Relaxed structures from a DFT study of a neutral C atom on Si's site in clean Si(001)-2×1, with its top layer of As

They can include metastable forms and reference structures, such as a clean host or a free molecule. Learned potentials proposed many of the starting structures, and made any amorphous part.

A slab (As16CH32Si207), relaxed in r2SCAN+rVV10 with the first 64 atoms held:
256
Lattice="15.3748 0 0 0 15.3748 0 0 0 32.5" pbc="T T F"
H 1.133 1.922 6
H 2.711 1.922 6
H 4.977 1.922 6
H 6.554 1.922 6
H 8.82 1.922 6
H 10.398 1.922 6
H 12.664 1.922 6
H 14.242 1.922 6
H 1.133 5.766 6
H 2.711 5.766 6
H 4.977 5.766 6
H 6.554 5.766 6
H 8.82 5.766 6
H 10.398 5.766 6
H 12.664 5.766 6
H 14.242 5.766 6
H 1.133 9.609 6
H 2.711 9.609 6
H 4.977 9.609 6
H 6.554 9.609 6
H 8.82 9.609 6
H 10.398 9.609 6
H 12.664 9.609 6
H 14.242 9.609 6
H 1.133 13.453 6
H 2.711 13.453 6
H 4.977 13.453 6
H 6.554 13.453 6
H 8.82 13.453 6
H 10.398 13.453 6
H 12.664 13.453 6
H 14.242 13.453 6
Si 0 1.922 6.968
Si 3.844 1.922 6.968
Si 7.687 1.922 6.968
Si 11.531 1.922 6.968
Si 0 5.766 6.968
Si 3.844 5.766 6.968
Si 7.687 5.766 6.968
Si 11.531 5.766 6.968
Si 0 9.609 6.968
Si 3.844 9.609 6.968
Si 7.687 9.609 6.968
Si 11.531 9.609 6.968
Si 0 13.453 6.968
Si 3.844 13.453 6.968
Si 7.687 13.453 6.968
Si 11.531 13.453 6.968
Si 0 0 8.327
Si 3.844 0 8.327
Si 7.687 0 8.327
Si 11.531 0 8.327
Si 0 3.844 8.327
Si 3.844 3.844 8.327
Si 7.687 3.844 8.327
Si 11.531 3.844 8.327
Si 0 7.687 8.327
Si 3.844 7.687 8.327
Si 7.687 7.687 8.327
Si 11.531 7.687 8.327
Si 0 11.531 8.327
Si 3.844 11.531 8.327
Si 7.687 11.531 8.327
Si 11.531 11.531 8.327
Si 1.921 -0.001 9.68
Si 5.765 0 9.689
Si 9.61 0 9.68
Si 13.454 0 9.689
Si 1.921 3.844 9.68
Si 5.765 3.844 9.688
Si 9.61 3.844 9.68
Si 13.453 3.844 9.688
Si 1.921 7.687 9.68
Si 5.765 7.687 9.688
Si 9.61 7.687 9.68
Si 13.453 7.687 9.688
Si 1.921 11.532 9.68
Si 5.765 11.531 9.689
Si 9.61 11.532 9.68
Si 13.454 11.532 9.689
Si 1.92 1.922 11.034
Si 9.611 1.922 11.034
Si 13.454 1.922 11.049
Si 1.92 5.766 11.035
Si 9.61 5.766 11.034
Si 1.92 9.609 11.034
Si 9.611 9.609 11.034
Si 13.454 9.609 11.049
Si 1.917 13.453 11.037
Si 9.612 13.453 11.036
Si 5.765 1.922 11.05
Si 5.765 5.766 11.05
Si 13.454 5.766 11.05
Si 5.765 9.61 11.05
Si 5.765 13.453 11.052
Si 13.457 13.453 11.052
Si 0.008 1.923 12.402
Si 3.832 1.922 12.399
Si 7.698 1.921 12.399
Si 11.524 1.922 12.4
Si 0.008 5.766 12.405
Si 3.833 5.766 12.4
Si 7.697 5.766 12.4
Si 11.524 5.766 12.401
Si 0.008 9.608 12.402
Si 3.832 9.609 12.399
Si 7.698 9.609 12.399
Si 11.524 9.609 12.4
Si 0.008 13.453 12.412
Si 3.83 13.453 12.4
Si 7.698 13.453 12.401
Si 11.527 13.453 12.402
Si 0.012 0.006 13.768
Si 3.824 0 13.757
Si 7.703 0.001 13.759
Si 11.523 0.001 13.759
Si 0.013 3.843 13.764
Si 3.827 3.843 13.758
Si 7.703 3.843 13.758
Si 11.52 3.844 13.759
Si 0.013 7.688 13.764
Si 3.827 7.688 13.758
Si 7.703 7.688 13.758
Si 11.52 7.688 13.759
Si 0.012 11.525 13.769
Si 3.824 11.531 13.758
Si 7.703 11.53 13.759
Si 11.523 11.53 13.759
Si 5.761 0 15.08
Si 9.615 -0.001 15.144
Si 13.451 0.008 15.102
Si 5.765 3.843 15.083
Si 9.612 3.843 15.145
Si 13.453 3.843 15.095
Si 5.764 7.688 15.083
Si 9.612 7.688 15.145
Si 13.453 7.688 15.095
Si 5.761 11.531 15.08
Si 9.616 11.532 15.144
Si 13.451 11.523 15.102
Si 1.921 0.006 15.156
Si 1.922 3.844 15.151
Si 1.922 7.688 15.151
Si 1.921 11.525 15.156
Si 5.762 1.92 16.426
Si 5.765 5.766 16.426
Si 13.456 5.766 16.44
Si 5.762 9.612 16.427
Si 5.759 13.453 16.424
Si 13.453 13.453 16.438
Si 1.927 1.929 16.533
Si 9.617 1.92 16.515
Si 13.448 1.931 16.456
Si 1.923 5.766 16.521
Si 9.612 5.765 16.515
Si 1.927 9.602 16.533
Si 9.617 9.611 16.514
Si 13.448 9.6 16.456
Si 1.911 13.453 16.518
Si 9.613 13.453 16.515
Si 3.9 1.933 17.847
Si 7.645 1.909 17.812
Si 3.893 5.766 17.832
Si 7.643 5.765 17.822
Si 11.576 5.766 17.837
Si 15.333 5.766 17.841
Si 3.9 9.597 17.848
Si 7.645 9.622 17.812
Si 3.879 13.453 17.822
Si 7.639 13.453 17.817
Si 11.578 13.453 17.838
Si 15.324 13.453 17.846
Si 11.566 1.935 17.86
Si 15.334 1.929 17.851
Si 11.566 9.596 17.86
Si 15.333 9.602 17.851
Si 11.593 -0.001 19.202
Si 15.302 0.003 19.205
Si 7.63 3.828 19.159
Si 3.931 3.863 19.21
Si 11.582 3.867 19.222
Si 15.324 3.853 19.212
Si 3.93 7.668 19.211
Si 7.629 7.703 19.159
Si 11.582 7.664 19.223
Si 15.323 7.678 19.211
Si 3.898 11.536 19.183
Si 7.619 11.538 19.177
Si 11.594 11.533 19.201
Si 15.303 11.528 19.206
Si 3.898 15.37 19.183
Si 7.618 15.368 19.177
Si 1.918 0.002 20.423
Si 1.944 3.856 20.435
Si 9.577 3.872 20.433
Si 1.943 7.675 20.435
Si 9.576 7.659 20.433
Si 1.919 11.53 20.423
Si 9.599 11.543 20.411
Si 9.598 15.363 20.412
Si 13.445 0.006 20.698
Si 5.814 3.861 20.681
Si 13.456 3.85 20.689
Si 5.814 7.67 20.681
Si 13.456 7.681 20.689
Si 5.757 11.543 20.655
Si 13.445 11.525 20.698
Si 5.757 15.363 20.656
Si 1.923 1.925 21.725
Si 9.59 1.921 21.688
Si 1.923 9.606 21.725
Si 9.591 9.61 21.688
Si 1.915 13.453 21.724
Si 9.592 13.453 21.732
Si 2.03 5.766 21.756
Si 9.401 5.765 21.795
Si 5.749 1.912 22.044
Si 5.749 9.619 22.044
Si 13.442 1.936 22.109
Si 6.089 5.765 22.115
Si 13.459 5.765 22.101
Si 13.443 9.595 22.108
Si 5.756 13.453 22.079
Si 13.444 13.453 22.103
C 7.889 5.765 22.958
Si 3.678 1.919 23.24
Si 11.314 1.944 23.236
Si 7.828 1.967 23.182
Si 11.285 5.766 23.203
Si 3.679 9.611 23.239
Si 7.828 9.565 23.182
Si 11.315 9.585 23.236
Si 3.664 13.454 23.244
Si 0.182 1.933 23.26
Si 0.234 5.765 23.254
Si 3.856 5.766 23.25
Si 0.182 9.599 23.26
Si 0.173 13.452 23.256
Si 7.842 13.452 23.255
Si 11.339 13.453 23.257
As 8.176 4.156 24.337
As 8.177 7.374 24.337
As 10.708 3.888 24.614
As 10.708 7.643 24.613
As 0.653 0.003 24.679
As 3.206 0 24.671
As 10.855 0.021 24.667
As 8.312 0.051 24.667
As 0.706 3.85 24.685
As 3.265 3.844 24.669
As 0.706 7.682 24.685
As 3.265 7.688 24.669
As 0.654 11.528 24.679
As 3.207 11.531 24.671
As 8.313 11.48 24.668
As 10.855 11.51 24.667

A slab (As16CH32Si207), relaxed in r2SCAN+rVV10 with the first 64 atoms held:
256
Lattice="15.3748 0 0 0 15.3748 0 0 0 32.5" pbc="T T F"
H 1.133 1.922 6
H 2.711 1.922 6
H 4.977 1.922 6
H 6.554 1.922 6
H 8.82 1.922 6
H 10.398 1.922 6
H 12.664 1.922 6
H 14.242 1.922 6
H 1.133 5.766 6
H 2.711 5.766 6
H 4.977 5.766 6
H 6.554 5.766 6
H 8.82 5.766 6
H 10.398 5.766 6
H 12.664 5.766 6
H 14.242 5.766 6
H 1.133 9.609 6
H 2.711 9.609 6
H 4.977 9.609 6
H 6.554 9.609 6
H 8.82 9.609 6
H 10.398 9.609 6
H 12.664 9.609 6
H 14.242 9.609 6
H 1.133 13.453 6
H 2.711 13.453 6
H 4.977 13.453 6
H 6.554 13.453 6
H 8.82 13.453 6
H 10.398 13.453 6
H 12.664 13.453 6
H 14.242 13.453 6
Si 0 1.922 6.968
Si 3.844 1.922 6.968
Si 7.687 1.922 6.968
Si 11.531 1.922 6.968
Si 0 5.766 6.968
Si 3.844 5.766 6.968
Si 7.687 5.766 6.968
Si 11.531 5.766 6.968
Si 0 9.609 6.968
Si 3.844 9.609 6.968
Si 7.687 9.609 6.968
Si 11.531 9.609 6.968
Si 0 13.453 6.968
Si 3.844 13.453 6.968
Si 7.687 13.453 6.968
Si 11.531 13.453 6.968
Si 0 0 8.327
Si 3.844 0 8.327
Si 7.687 0 8.327
Si 11.531 0 8.327
Si 0 3.844 8.327
Si 3.844 3.844 8.327
Si 7.687 3.844 8.327
Si 11.531 3.844 8.327
Si 0 7.687 8.327
Si 3.844 7.687 8.327
Si 7.687 7.687 8.327
Si 11.531 7.687 8.327
Si 0 11.531 8.327
Si 3.844 11.531 8.327
Si 7.687 11.531 8.327
Si 11.531 11.531 8.327
Si 1.922 -0.001 9.68
Si 5.766 -0.001 9.689
Si 9.609 -0.001 9.68
Si 1.922 3.843 9.679
Si 5.766 3.843 9.689
Si 9.609 3.844 9.679
Si 13.453 3.843 9.688
Si 1.922 7.688 9.679
Si 5.766 7.688 9.689
Si 9.609 7.688 9.679
Si 13.453 7.688 9.688
Si 1.922 11.532 9.68
Si 5.766 11.532 9.689
Si 9.609 11.532 9.68
Si 13.453 11.534 9.691
Si 13.453 15.371 9.691
Si 1.922 1.921 11.033
Si 9.61 1.921 11.033
Si 13.453 1.92 11.049
Si 1.921 5.766 11.033
Si 5.766 5.766 11.05
Si 9.61 5.766 11.033
Si 1.922 9.61 11.033
Si 9.61 9.61 11.033
Si 13.453 9.611 11.049
Si 1.922 13.453 11.036
Si 9.609 13.453 11.036
Si 5.766 1.921 11.051
Si 13.453 5.766 11.05
Si 5.766 9.61 11.05
Si 5.766 13.453 11.055
Si 13.453 13.453 11.062
Si 0.009 1.92 12.398
Si 3.833 1.921 12.399
Si 7.698 1.921 12.399
Si 11.522 1.92 12.398
Si 0.01 5.766 12.4
Si 3.833 5.766 12.399
Si 7.698 5.766 12.399
Si 11.521 5.766 12.4
Si 0.009 9.611 12.398
Si 3.833 9.61 12.399
Si 7.698 9.61 12.399
Si 11.522 9.611 12.398
Si 0.016 13.453 12.411
Si 3.832 13.453 12.405
Si 7.699 13.453 12.405
Si 11.515 13.453 12.411
Si 0.02 0.005 13.766
Si 3.827 0.003 13.762
Si 7.705 0.003 13.763
Si 11.511 0.005 13.766
Si 0.014 3.841 13.756
Si 3.827 3.843 13.757
Si 7.704 3.843 13.757
Si 11.517 3.841 13.756
Si 0.014 7.69 13.756
Si 3.827 7.688 13.757
Si 7.704 7.688 13.757
Si 11.517 7.69 13.756
Si 0.02 11.526 13.766
Si 3.826 11.529 13.763
Si 7.705 11.529 13.762
Si 11.511 11.526 13.766
Si 5.766 0.004 15.085
Si 13.453 -0.001 15.086
Si 1.919 3.842 15.146
Si 5.765 3.844 15.081
Si 9.612 3.842 15.146
Si 13.453 3.842 15.083
Si 1.92 7.689 15.146
Si 5.766 7.687 15.081
Si 9.612 7.689 15.146
Si 13.453 7.689 15.083
Si 5.766 11.527 15.085
Si 13.453 11.532 15.086
Si 1.927 0.011 15.164
Si 9.605 0.011 15.164
Si 1.926 11.52 15.164
Si 9.605 11.52 15.164
Si 5.765 1.927 16.432
Si 13.453 1.92 16.429
Si 5.766 5.766 16.424
Si 13.453 5.766 16.425
Si 5.766 9.605 16.431
Si 13.453 9.611 16.429
Si 5.766 13.453 16.422
Si 13.453 13.453 16.433
Si 1.933 1.938 16.542
Si 9.598 1.938 16.542
Si 1.913 5.766 16.509
Si 9.618 5.766 16.509
Si 1.933 9.593 16.542
Si 9.598 9.593 16.542
Si 1.915 13.453 16.521
Si 9.616 13.453 16.521
Si 11.582 1.922 17.837
Si 15.324 1.922 17.837
Si 3.881 5.766 17.814
Si 7.65 5.765 17.814
Si 11.582 5.766 17.829
Si 15.324 5.765 17.829
Si 11.582 9.609 17.837
Si 15.324 9.609 17.837
Si 3.888 13.453 17.819
Si 7.643 13.453 17.819
Si 11.584 13.453 17.842
Si 15.322 13.453 17.842
Si 3.914 1.947 17.859
Si 7.617 1.948 17.859
Si 3.914 9.584 17.859
Si 7.618 9.584 17.859
Si 3.908 0 19.176
Si 7.623 -0.001 19.175
Si 11.603 0.003 19.201
Si 15.302 0.003 19.2
Si 11.607 3.845 19.189
Si 15.3 3.845 19.19
Si 3.943 3.89 19.22
Si 7.589 3.889 19.221
Si 3.942 7.642 19.221
Si 7.588 7.642 19.22
Si 11.606 7.686 19.19
Si 15.299 7.686 19.189
Si 3.908 11.532 19.175
Si 7.623 11.532 19.176
Si 11.604 11.529 19.2
Si 15.303 11.528 19.201
Si 1.925 3.841 20.385
Si 9.607 3.841 20.385
Si 1.924 7.69 20.385
Si 9.606 7.69 20.385
Si 1.925 11.534 20.407
Si 9.607 11.534 20.407
Si 1.924 15.372 20.406
Si 9.606 15.372 20.407
Si 5.765 0.029 20.644
Si 5.766 11.502 20.644
Si 13.453 0.01 20.705
Si 13.453 3.851 20.694
Si 13.453 7.68 20.694
Si 13.453 11.521 20.705
Si 5.765 4.094 20.787
Si 5.766 7.437 20.787
Si 1.936 1.923 21.697
Si 9.596 1.924 21.697
Si 2.006 5.766 21.664
Si 9.525 5.766 21.664
Si 1.935 9.608 21.697
Si 9.595 9.608 21.697
Si 1.924 13.453 21.714
Si 9.607 13.453 21.714
C 5.766 5.766 21.929
Si 5.766 1.995 22.025
Si 5.766 9.537 22.025
Si 13.453 1.943 22.121
Si 13.453 5.766 22.117
Si 13.453 9.588 22.121
Si 5.766 13.453 22.061
Si 13.453 13.453 22.106
Si 3.989 5.766 22.933
Si 7.542 5.765 22.933
Si 3.706 1.907 23.195
Si 7.825 1.908 23.194
Si 0.273 5.765 23.224
Si 11.258 5.766 23.224
Si 3.706 9.623 23.194
Si 7.825 9.624 23.195
Si 3.678 13.453 23.23
Si 7.853 13.453 23.23
Si 0.217 1.944 23.252
Si 11.314 1.943 23.253
Si 0.217 9.588 23.253
Si 11.314 9.587 23.252
Si 0.189 13.453 23.252
Si 11.342 13.453 23.252
As 3.42 3.909 24.505
As 8.111 3.91 24.505
As 3.419 7.622 24.505
As 8.111 7.622 24.505
As 0.845 3.871 24.639
As 10.686 3.871 24.64
As 0.845 7.66 24.64
As 10.686 7.66 24.639
As 0.68 0.009 24.67
As 3.231 0.008 24.652
As 8.299 0.008 24.652
As 10.85 0.009 24.67
As 0.681 11.522 24.67
As 3.232 11.523 24.652
As 8.3 11.523 24.652
As 10.851 11.522 24.67

A slab (As16CH32Si207), relaxed in r2SCAN+rVV10 with the first 64 atoms held:
256
Lattice="15.3748 0 0 0 15.3748 0 0 0 32.5" pbc="T T F"
H 1.133 1.922 6
H 2.711 1.922 6
H 4.977 1.922 6
H 6.554 1.922 6
H 8.82 1.922 6
H 10.398 1.922 6
H 12.664 1.922 6
H 14.242 1.922 6
H 1.133 5.766 6
H 2.711 5.766 6
H 4.977 5.766 6
H 6.554 5.766 6
H 8.82 5.766 6
H 10.398 5.766 6
H 12.664 5.766 6
H 14.242 5.766 6
H 1.133 9.609 6
H 2.711 9.609 6
H 4.977 9.609 6
H 6.554 9.609 6
H 8.82 9.609 6
H 10.398 9.609 6
H 12.664 9.609 6
H 14.242 9.609 6
H 1.133 13.453 6
H 2.711 13.453 6
H 4.977 13.453 6
H 6.554 13.453 6
H 8.82 13.453 6
H 10.398 13.453 6
H 12.664 13.453 6
H 14.242 13.453 6
Si 0 1.922 6.968
Si 3.844 1.922 6.968
Si 7.687 1.922 6.968
Si 11.531 1.922 6.968
Si 0 5.766 6.968
Si 3.844 5.766 6.968
Si 7.687 5.766 6.968
Si 11.531 5.766 6.968
Si 0 9.609 6.968
Si 3.844 9.609 6.968
Si 7.687 9.609 6.968
Si 11.531 9.609 6.968
Si 0 13.453 6.968
Si 3.844 13.453 6.968
Si 7.687 13.453 6.968
Si 11.531 13.453 6.968
Si 0 0 8.327
Si 3.844 0 8.327
Si 7.687 0 8.327
Si 11.531 0 8.327
Si 0 3.844 8.327
Si 3.844 3.844 8.327
Si 7.687 3.844 8.327
Si 11.531 3.844 8.327
Si 0 7.687 8.327
Si 3.844 7.687 8.327
Si 7.687 7.687 8.327
Si 11.531 7.687 8.327
Si 0 11.531 8.327
Si 3.844 11.531 8.327
Si 7.687 11.531 8.327
Si 11.531 11.531 8.327
Si 5.766 -0.001 9.688
Si 9.609 -0.001 9.68
Si 13.453 -0.001 9.688
Si 1.922 3.843 9.681
Si 5.766 3.843 9.687
Si 9.609 3.843 9.679
Si 13.453 3.843 9.687
Si 1.922 7.688 9.681
Si 5.766 7.688 9.687
Si 9.609 7.688 9.679
Si 13.453 7.688 9.687
Si 1.922 11.535 9.684
Si 5.766 11.532 9.688
Si 9.609 11.532 9.68
Si 13.453 11.532 9.688
Si 1.922 15.37 9.684
Si 1.922 1.919 11.034
Si 5.767 1.921 11.048
Si 9.609 1.921 11.033
Si 13.452 1.921 11.048
Si 1.922 5.766 11.036
Si 5.766 5.766 11.048
Si 9.609 5.766 11.033
Si 13.452 5.766 11.048
Si 1.922 9.612 11.034
Si 5.766 9.61 11.048
Si 9.609 9.61 11.033
Si 13.452 9.61 11.048
Si 9.609 13.453 11.038
Si 1.922 13.453 11.051
Si 5.767 13.453 11.051
Si 13.451 13.453 11.051
Si 0.007 1.92 12.398
Si 3.836 1.92 12.398
Si 7.697 1.921 12.399
Si 11.521 1.922 12.399
Si 0.007 5.766 12.4
Si 3.837 5.766 12.4
Si 7.697 5.766 12.398
Si 11.522 5.766 12.398
Si 0.007 9.611 12.398
Si 3.836 9.611 12.398
Si 7.697 9.61 12.399
Si 11.521 9.61 12.399
Si -0.001 13.453 12.413
Si 3.845 13.453 12.413
Si 7.696 13.453 12.405
Si 11.522 13.453 12.405
Si 0.003 0.006 13.769
Si 3.841 0.006 13.768
Si 7.702 0.003 13.762
Si 11.516 0.003 13.762
Si 0.012 3.841 13.755
Si 3.832 3.841 13.755
Si 7.703 3.843 13.756
Si 11.516 3.844 13.756
Si 0.012 7.69 13.755
Si 3.832 7.69 13.755
Si 7.702 7.688 13.756
Si 11.516 7.688 13.756
Si 0.003 11.525 13.768
Si 3.841 11.525 13.769
Si 7.703 11.528 13.762
Si 11.516 11.528 13.762
Si 5.778 0.014 15.106
Si 9.609 0.003 15.149
Si 13.44 0.014 15.106
Si 1.922 3.841 15.137
Si 5.768 3.842 15.085
Si 9.609 3.845 15.144
Si 13.451 3.842 15.085
Si 1.922 7.69 15.137
Si 5.768 7.689 15.085
Si 9.609 7.686 15.144
Si 13.451 7.689 15.085
Si 1.922 11.533 15.14
Si 5.778 11.517 15.106
Si 9.609 11.528 15.149
Si 13.44 11.517 15.106
Si 1.922 15.373 15.14
Si 5.762 5.766 16.423
Si 13.457 5.766 16.423
Si 5.769 13.453 16.434
Si 13.449 13.453 16.434
Si 1.922 1.918 16.506
Si 5.789 1.942 16.462
Si 9.609 1.926 16.52
Si 13.43 1.942 16.462
Si 1.922 5.766 16.501
Si 9.609 5.766 16.515
Si 1.922 9.613 16.506
Si 5.789 9.589 16.462
Si 9.609 9.605 16.52
Si 13.43 9.589 16.462
Si 1.922 13.453 16.512
Si 9.609 13.453 16.515
Si 3.885 1.92 17.825
Si 15.334 1.921 17.825
Si 3.883 5.766 17.818
Si 7.636 5.766 17.822
Si 11.583 5.765 17.822
Si 15.336 5.766 17.818
Si 3.885 9.611 17.825
Si 15.334 9.611 17.825
Si 3.888 13.453 17.827
Si 7.646 13.453 17.832
Si 11.573 13.453 17.832
Si 15.331 13.453 17.827
Si 7.677 1.953 17.874
Si 11.542 1.953 17.874
Si 7.676 9.578 17.874
Si 11.542 9.578 17.875
Si 3.907 0 19.185
Si 7.627 0.003 19.189
Si 11.591 0.003 19.189
Si 15.311 0 19.184
Si 3.897 3.843 19.172
Si 15.322 3.843 19.173
Si 7.672 3.896 19.24
Si 11.547 3.896 19.24
Si 7.671 7.635 19.24
Si 11.547 7.635 19.24
Si 3.897 7.688 19.173
Si 15.321 7.688 19.172
Si 3.907 11.531 19.184
Si 7.627 11.528 19.189
Si 11.592 11.528 19.189
Si 15.312 11.531 19.185
Si 1.921 0 20.412
Si 9.609 0.039 20.413
Si 1.922 3.849 20.415
Si 1.921 7.683 20.414
Si 1.922 11.531 20.412
Si 9.61 11.492 20.413
Si 5.757 3.841 20.639
Si 13.462 3.841 20.639
Si 9.61 4.129 20.58
Si 9.609 7.402 20.58
Si 5.757 7.69 20.639
Si 13.462 7.69 20.639
Si 5.765 0.001 20.668
Si 13.454 0.001 20.668
Si 5.765 11.53 20.668
Si 13.454 11.53 20.668
Si 1.922 1.923 21.712
Si 9.609 2.019 21.676
Si 1.922 5.766 21.725
C 9.609 5.766 21.678
Si 9.61 9.512 21.675
Si 1.922 9.608 21.712
Si 1.922 13.453 21.714
Si 9.609 13.453 21.711
Si 5.827 5.766 22.012
Si 13.392 5.765 22.012
Si 5.763 1.93 22.065
Si 13.455 1.929 22.065
Si 5.763 9.602 22.065
Si 13.456 9.601 22.065
Si 5.764 13.453 22.078
Si 13.454 13.453 22.078
Si 8.099 5.765 22.922
Si 11.12 5.766 22.922
Si 0.174 1.926 23.236
Si 3.67 1.924 23.236
Si 7.873 1.928 23.196
Si 11.346 1.927 23.196
Si 0.133 5.765 23.231
Si 3.711 5.766 23.231
Si 0.174 9.607 23.236
Si 3.67 9.605 23.236
Si 7.873 9.604 23.196
Si 11.346 9.602 23.195
Si 0.177 13.452 23.24
Si 3.668 13.454 23.24
Si 7.863 13.452 23.234
Si 11.356 13.454 23.234
As 8.352 3.934 24.497
As 10.866 3.934 24.497
As 8.352 7.598 24.497
As 10.867 7.597 24.497
As 8.336 0.019 24.645
As 10.881 0.019 24.644
As 8.337 11.512 24.644
As 10.882 11.512 24.644
As 0.645 0.003 24.664
As 3.198 0.003 24.664
As 0.643 3.848 24.659
As 3.201 3.848 24.66
As 0.643 7.683 24.66
As 3.201 7.683 24.659
As 0.646 11.528 24.664
As 3.199 11.528 24.664
